Relaxed structures: Pm-3m AuZn(100) on Fm-3m Rb2TeCl6(100)

5 cells of AuZn(100) on 1 of Rb2TeCl6(100), with [02-1] along [011]; the film is strained by +2.2% and +2.2% in the plane and −3.8% along its normal. The learned potential PET-MAD placed the film on the substrate, for up to three pairs of terminations. DFT then relaxed up to 6 Å on each side of the interface, with the rest of the substrate held and the rest of the film rigid, and the same atoms of each slab alone.

The interface (20 Au, 24 Cl, 8 Rb, 4 Te and 20 Zn atoms), relaxed in r2SCAN+rVV10:
76
Lattice="7.1728 0 0 0 7.1728 0 0 0 48" pbc="T T F"
Cl 3.582 3.591 7.054
Rb 3.583 0.004 7.654
Te 3.588 3.587 9.651
Cl 1.797 1.772 9.751
Cl 5.373 1.769 9.751
Cl 1.802 5.398 9.755
Cl 5.374 5.399 9.752
Rb 0.004 3.582 12.234
Cl 3.589 3.584 12.188
Cl 0 7.171 12.273
Rb 3.587 7.17 12.321
Te 0 0 14.824
Cl 1.796 1.796 14.824
Cl 5.376 1.796 14.824
Cl 1.796 5.376 14.824
Cl 5.376 5.376 14.824
Cl 0 0 17.365
Rb 3.586 0 17.36
Rb 0 3.586 17.36
Cl 3.586 3.586 17.356
Cl 1.79 1.79 19.896
Cl 5.383 1.79 19.896
Te 3.586 3.586 19.896
Cl 1.79 5.383 19.896
Cl 5.383 5.383 19.896
Rb 0.001 3.567 22.431
Cl 3.57 3.579 22.439
Cl 0.011 7.151 22.522
Rb 3.573 7.161 22.504
Cl 5.376 1.783 24.911
Cl 5.381 5.335 24.91
Cl 1.76 1.778 24.967
Cl 1.754 5.339 24.973
Te 7.147 7.145 25.032
Rb 7.146 3.524 27.2
Cl 6.989 7.109 27.857
Zn 6.882 0.486 30.151
Zn 3.124 2.557 30.572
Zn 4.21 6.891 30.584
Zn 5.538 4.141 30.728
Zn 1.001 5.287 30.716
Au 0.601 2.825 30.791
Au 1.936 0.429 31.582
Au 5.239 1.791 31.785
Au 3.262 4.822 31.838
Au 6.222 6.173 32.206
Zn 2.664 2.598 33.232
Zn 0.076 1.365 33.332
Zn 5.674 3.933 33.409
Zn 3.991 7.051 33.376
Zn 1.323 5.559 33.479
Au 4.864 1.944 34.935
Au 3.503 4.765 34.911
Au 2.009 0.558 34.987
Au 0.642 3.406 34.955
Au 6.309 6.313 35.013
Zn 7.05 1.248 36.461
Zn 2.746 2.682 36.461
Zn 5.615 4.117 36.461
Zn 1.312 5.551 36.461
Zn 4.181 6.986 36.461
Au 2.029 0.529 37.941
Au 4.898 1.964 37.941
Au 0.594 3.399 37.941
Au 3.463 4.833 37.941
Au 6.333 6.268 37.941
Zn 7.043 1.243 39.573
Zn 2.739 2.677 39.573
Zn 5.608 4.112 39.573
Zn 1.305 5.546 39.573
Zn 4.174 6.981 39.573
Au 2.018 0.522 40.906
Au 4.887 1.957 40.906
Au 0.584 3.391 40.906
Au 3.453 4.826 40.906
Au 6.322 6.261 40.906

The strained slab of Pm-3m AuZn(100) alone (20 Au and 20 Zn atoms), relaxed in r2SCAN+rVV10:
40
Lattice="7.1728 0 0 0 7.1728 0 0 0 25.6" pbc="T T F"
Zn 4.528 4.456 7.503
Zn 4.045 6.891 7.969
Au 6.876 3.588 8.131
Zn 6.831 1.071 8.204
Zn 2.13 3.016 8.197
Zn 1.305 5.572 8.207
Au 4.51 2.129 8.723
Au 1.976 0.66 9.303
Au 6.14 6.051 9.364
Au 3.32 4.918 9.776
Zn 5.743 3.762 10.578
Zn 4.223 0.071 10.764
Zn 6.983 1.16 10.857
Zn 2.756 2.627 10.919
Zn 1.123 5.553 10.955
Au 2.029 0.49 12.42
Au 4.935 1.989 12.419
Au 0.561 3.342 12.35
Au 6.221 6.207 12.426
Au 3.476 4.788 12.535
Zn 7.04 1.216 13.925
Zn 2.737 2.651 13.925
Zn 5.606 4.085 13.925
Zn 1.302 5.52 13.925
Zn 4.171 6.954 13.925
Au 2.019 0.498 15.405
Au 4.888 1.933 15.405
Au 0.584 3.367 15.405
Au 3.454 4.802 15.405
Au 6.323 6.236 15.405
Zn 7.033 1.211 17.037
Zn 2.729 2.646 17.037
Zn 5.598 4.08 17.037
Zn 1.295 5.515 17.037
Zn 4.164 6.949 17.037
Au 2.008 0.491 18.37
Au 4.878 1.925 18.37
Au 0.574 3.36 18.37
Au 3.443 4.794 18.37
Au 6.312 6.229 18.37

The interface (20 Au, 24 Cl, 8 Rb, 4 Te and 20 Zn atoms), relaxed in r2SCAN+rVV10:
76
Lattice="7.1728 0 0 0 7.1728 0 0 0 48" pbc="T T F"
Cl 3.582 3.591 7.377
Rb 3.583 0.004 7.976
Te 3.588 3.587 9.974
Cl 1.797 1.772 10.074
Cl 5.373 1.769 10.074
Cl 1.802 5.398 10.078
Cl 5.374 5.399 10.074
Cl 3.589 3.584 12.511
Rb 0.004 3.582 12.557
Cl 0 7.171 12.596
Rb 3.587 7.17 12.644
Te 0 0 15.147
Cl 1.796 1.796 15.147
Cl 5.376 1.796 15.147
Cl 1.796 5.376 15.147
Cl 5.376 5.376 15.147
Cl 0 0 17.688
Rb 3.586 0 17.683
Rb 0 3.586 17.683
Cl 3.586 3.586 17.679
Cl 1.79 1.79 20.219
Cl 5.383 1.79 20.219
Te 3.586 3.586 20.219
Cl 1.79 5.383 20.219
Cl 5.383 5.383 20.219
Rb 7.171 3.572 22.725
Cl 7.166 0.005 22.811
Cl 3.586 3.571 22.752
Rb 3.582 7.17 22.805
Cl 1.782 1.779 25.235
Cl 5.377 1.775 25.243
Cl 1.781 5.346 25.186
Cl 5.385 5.343 25.187
Te 7.167 7.145 25.311
Rb -0.001 3.573 27.351
Cl 0.01 7.035 28.002
Au 6.979 1.314 30.311
Au 2.504 2.573 30.336
Au 4.013 6.34 30.346
Au 1.344 5.233 30.356
Au 5.307 3.733 30.472
Zn 1.926 0.305 31.621
Zn 4.643 1.453 31.561
Zn 6.258 6.02 31.621
Zn 0.413 3.253 31.866
Zn 3.292 4.51 32.026
Au 6.871 0.958 33.182
Au 2.659 2.302 33.299
Au 1.089 5.402 33.325
Au 5.495 3.881 33.399
Au 3.986 6.76 33.359
Zn 0.496 3.112 34.729
Zn 1.825 0.298 34.828
Zn 4.804 1.709 34.792
Zn 3.268 4.569 34.779
Zn 6.146 6.064 34.812
Au 6.892 1.007 36.348
Au 2.588 2.442 36.348
Au 5.457 3.876 36.348
Au 1.154 5.311 36.348
Au 4.023 6.745 36.348
Zn 1.87 0.291 37.792
Zn 4.739 1.726 37.792
Zn 0.435 3.16 37.792
Zn 3.304 4.595 37.792
Zn 6.173 6.029 37.792
Au 6.888 1.006 39.388
Au 2.584 2.441 39.388
Au 5.453 3.875 39.388
Au 1.149 5.31 39.388
Au 4.019 6.744 39.388
Zn 1.865 0.29 40.636
Zn 4.734 1.725 40.636
Zn 0.43 3.159 40.636
Zn 3.299 4.594 40.636
Zn 6.168 6.029 40.636

The strained slab of Pm-3m AuZn(100) alone (20 Au and 20 Zn atoms), relaxed in r2SCAN+rVV10:
40
Lattice="7.1728 0 0 0 7.1728 0 0 0 24" pbc="T T F"
Au 4.103 7.012 6.829
Au 6.77 0.935 6.908
Au 2.967 2.491 6.922
Au 0.816 5.419 6.903
Au 5.553 3.775 7.047
Zn 3.221 4.802 8.024
Zn 1.873 0.336 8.129
Zn 0.662 3.09 8.133
Zn 6.017 6.037 8.445
Zn 4.827 1.708 8.578
Au 1.181 5.302 9.795
Au 7.044 1.037 9.86
Au 2.553 2.382 9.878
Au 5.423 3.913 9.949
Au 3.872 6.649 9.871
Zn 4.76 1.66 11.308
Zn 0.43 3.197 11.343
Zn 6.176 6.077 11.305
Zn 1.861 0.247 11.416
Zn 3.253 4.527 11.368
Au 6.881 0.983 12.906
Au 2.577 2.417 12.906
Au 5.446 3.852 12.906
Au 1.143 5.287 12.906
Au 4.012 6.721 12.906
Zn 1.859 0.267 14.35
Zn 4.728 1.701 14.35
Zn 0.424 3.136 14.35
Zn 3.293 4.57 14.35
Zn 6.162 6.005 14.35
Au 6.877 0.982 15.946
Au 2.573 2.416 15.946
Au 5.442 3.851 15.946
Au 1.138 5.286 15.946
Au 4.008 6.72 15.946
Zn 1.854 0.266 17.194
Zn 4.723 1.701 17.194
Zn 0.419 3.135 17.194
Zn 3.288 4.57 17.194
Zn 6.157 6.004 17.194
